Relaxed surfaces of AsAlO3 (R-3)

Miller indices refer to the conventional cell with roughly a = 4.8 Å, c = 18.6 Å. A slab's termination, or an adsorbate's site, needn't be the most stable one. Unless it was free, the lattice is the bulk crystal's, which may come from another functional.

A (0001) slab (6 Al, 6 As and 18 O atoms), relaxed in r2SCAN+rVV10:
30
Lattice="4.7499 0 0 -2.3749 4.1135 0 0 0 30.2655" pbc="T T F"
As 0 0 6.934
O 1.602 0 7.768
O -0.801 1.387 7.768
O 1.574 2.727 7.768
Al 2.375 1.371 8.806
Al 0 2.742 8.808
O 3.148 0.001 9.844
O 0.802 1.387 9.844
O 3.175 2.726 9.844
As 0 0 10.678
As 0 2.742 13.262
O 1.575 0.017 14.095
O 3.947 1.356 14.095
O 1.602 2.741 14.095
Al 0 0 15.131
Al 2.375 1.371 15.135
O 3.177 0.015 16.17
O 0.8 1.354 16.17
O 3.148 2.744 16.17
As 0 2.742 17.004
As 2.375 1.371 19.587
O -0.773 1.37 20.421
O 1.575 2.759 20.421
O -0.802 4.098 20.421
Al 0 0 21.46
Al 0 2.742 21.458
O 0.773 1.371 22.497
O -1.574 2.758 22.497
O 0.801 4.098 22.497
As 2.375 1.371 23.331

A (0001) slab (8 Al, 8 As and 24 O atoms), relaxed in r2SCAN+rVV10 with the first 12 atoms held:
40
Lattice="4.7499 0 0 -2.3749 4.1135 0 0 0 36.5666" pbc="T T F"
Al 0 0 15.131
Al 2.375 1.371 15.135
O 3.179 0.018 16.17
O 0.801 1.352 16.17
O 3.145 2.744 16.17
As 0 2.742 17.005
As 2.375 1.371 19.562
O -0.77 1.369 20.397
O 1.574 2.762 20.397
O -0.804 4.096 20.397
Al 0 0 21.436
Al 0 2.742 21.432
As 0 0 6.934
O 1.602 0 7.768
O -0.801 1.387 7.768
O 1.574 2.727 7.768
Al 2.375 1.371 8.806
Al 0 2.742 8.808
O 3.148 0.001 9.844
O 0.802 1.387 9.844
O 3.175 2.726 9.844
As 0 0 10.678
As 0 2.742 13.262
O 1.575 0.017 14.095
O 3.947 1.356 14.095
O 1.602 2.741 14.095
O 0.773 1.373 22.471
O -1.572 2.758 22.471
O 0.8 4.096 22.471
As 2.375 1.371 23.305
As 0 0 25.888
O -0.8 1.388 26.722
O 1.573 2.727 26.722
O -0.773 4.112 26.722
Al 2.375 1.371 27.759
Al 0 2.742 27.761
O 3.148 0 28.798
O 0.801 1.387 28.798
O -1.574 2.726 28.798
As 0 0 29.632
